Relaxed structures from a DFT study of BC adsorbed on Al-terminated γ-TiAl(110)

They can include metastable forms and reference structures, such as a clean host or a free molecule. Learned potentials proposed many of the starting structures, and made any amorphous part.

A slab (Al48BCTi36), relaxed in rev-vdW-DF2 with the first 48 atoms held:
86
Lattice="12.1905 0 0 -4.0635 11.2331 0 0 0 22.5" pbc="T T F"
Al 0 1.404 6
Al 4.064 1.404 6
Al 8.127 1.404 6
Al 0 4.212 6
Al 4.064 4.212 6
Al 8.127 4.212 6
Al 0 7.021 6
Al 4.064 7.021 6
Al 8.127 7.021 6
Al 0 9.829 6
Al 4.064 9.829 6
Al 8.127 9.829 6
Ti 2.032 0 7.404
Ti 6.095 0 7.404
Ti 10.159 0 7.404
Ti 2.032 2.808 7.404
Ti 6.095 2.808 7.404
Ti 10.159 2.808 7.404
Ti -2.032 5.617 7.404
Ti 2.032 5.617 7.404
Ti 6.095 5.617 7.404
Ti -2.032 8.425 7.404
Ti 2.032 8.425 7.404
Ti 6.095 8.425 7.404
Al 0 1.404 8.808
Al 4.064 1.404 8.808
Al 8.127 1.404 8.808
Al 0 4.212 8.808
Al 4.064 4.212 8.808
Al 8.127 4.212 8.808
Al 0 7.021 8.808
Al 4.064 7.021 8.808
Al 8.127 7.021 8.808
Al 0 9.829 8.808
Al 4.064 9.829 8.808
Al 8.127 9.829 8.808
Ti 2.032 0 10.212
Ti 6.095 0 10.212
Ti 10.159 0 10.212
Ti 2.032 2.808 10.212
Ti 6.095 2.808 10.212
Ti 10.159 2.808 10.212
Ti -2.032 5.617 10.212
Ti 2.032 5.617 10.212
Ti 6.095 5.617 10.212
Ti -2.032 8.425 10.212
Ti 2.032 8.425 10.212
Ti 6.095 8.425 10.212
Al 0.05 1.437 11.636
Al 4.064 1.39 11.637
Al 8.076 1.442 11.636
Al 4.07 4.233 11.627
Al -0.011 7.012 11.643
Al 4.079 7.043 11.648
Al 4.02 9.804 11.623
Al 8.173 9.798 11.624
Al -0.012 4.192 11.654
Al 8.131 4.207 11.659
Al 8.122 7.018 11.655
Al -0.003 9.823 11.651
Ti 10.159 0.028 12.642
Ti 2.091 2.805 13.035
Ti 6.037 2.815 13.035
Ti 2.034 5.627 13.042
Ti 10.172 5.555 13.086
Ti 6.082 5.662 13.073
Ti -2.032 8.413 13.069
Ti 2.021 8.434 13.071
Ti -2.031 11.224 13.097
Ti 2.031 11.228 13.099
Ti 10.158 2.64 13.343
Ti 6.108 8.566 13.279
Al 4.065 1.398 14.376
Al 0.064 4.207 14.372
Al 4.066 4.226 14.363
Al 8.062 4.216 14.373
Al -0.004 7.014 14.364
Al 4.022 7.023 14.367
Al 8.173 6.988 14.375
Al -0.007 9.817 14.375
Al 0.119 1.397 14.485
Al 8.007 1.4 14.484
Al 4.043 9.905 14.487
Al 8.16 9.901 14.49
C 6.1 10.306 14.543
B 10.16 0.622 14.713

A slab (Al48BCTi36), relaxed in rev-vdW-DF2 with the first 48 atoms held:
86
Lattice="12.1905 0 0 -4.0635 11.2331 0 0 0 22.5" pbc="T T F"
Al 0 1.404 6
Al 4.064 1.404 6
Al 8.127 1.404 6
Al 0 4.212 6
Al 4.064 4.212 6
Al 8.127 4.212 6
Al 0 7.021 6
Al 4.064 7.021 6
Al 8.127 7.021 6
Al 0 9.829 6
Al 4.064 9.829 6
Al 8.127 9.829 6
Ti 2.032 0 7.404
Ti 6.095 0 7.404
Ti 10.159 0 7.404
Ti 2.032 2.808 7.404
Ti 6.095 2.808 7.404
Ti 10.159 2.808 7.404
Ti -2.032 5.617 7.404
Ti 2.032 5.617 7.404
Ti 6.095 5.617 7.404
Ti -2.032 8.425 7.404
Ti 2.032 8.425 7.404
Ti 6.095 8.425 7.404
Al 0 1.404 8.808
Al 4.064 1.404 8.808
Al 8.127 1.404 8.808
Al 0 4.212 8.808
Al 4.064 4.212 8.808
Al 8.127 4.212 8.808
Al 0 7.021 8.808
Al 4.064 7.021 8.808
Al 8.127 7.021 8.808
Al 0 9.829 8.808
Al 4.064 9.829 8.808
Al 8.127 9.829 8.808
Ti 2.032 0 10.212
Ti 6.095 0 10.212
Ti 10.159 0 10.212
Ti 2.032 2.808 10.212
Ti 6.095 2.808 10.212
Ti 10.159 2.808 10.212
Ti -2.032 5.617 10.212
Ti 2.032 5.617 10.212
Ti 6.095 5.617 10.212
Ti -2.032 8.425 10.212
Ti 2.032 8.425 10.212
Ti 6.095 8.425 10.212
Al 0.025 1.385 11.619
Al 4.056 1.399 11.628
Al 0 4.211 11.642
Al 4.039 4.223 11.628
Al 0.001 7.026 11.634
Al 4.051 7.028 11.629
Al 8.136 6.997 11.65
Al 0.01 9.83 11.635
Al 4.06 9.842 11.631
Al 8.138 9.808 11.629
Al 8.128 1.42 11.664
Al 8.117 4.22 11.659
Ti 10.184 2.732 13.049
Ti 5.987 2.826 13.026
Ti 6.078 8.42 13.036
Ti 2.049 8.45 13.04
Ti -2.012 11.211 13.016
Ti 6.129 11.21 12.998
Ti 6.109 0.048 13.086
Ti 2.018 2.805 13.07
Ti 2.004 5.634 13.052
Ti 6.05 5.621 13.053
Ti -2.018 8.4 13.056
Ti -1.962 5.595 13.151
Al 0.106 1.34 14.346
Al 4.036 1.402 14.366
Al 4.027 4.229 14.372
Al 4.04 7.038 14.359
Al 8.116 7.043 14.361
Al 0.053 7.075 14.373
Al 0.011 9.843 14.355
Al 4.089 9.843 14.368
Al 8.133 9.814 14.36
Al 8.076 1.415 14.473
Al 0.063 4.213 14.455
Al 7.881 4.341 14.493
B 10.039 4.082 14.853
C 9.233 2.885 15.004
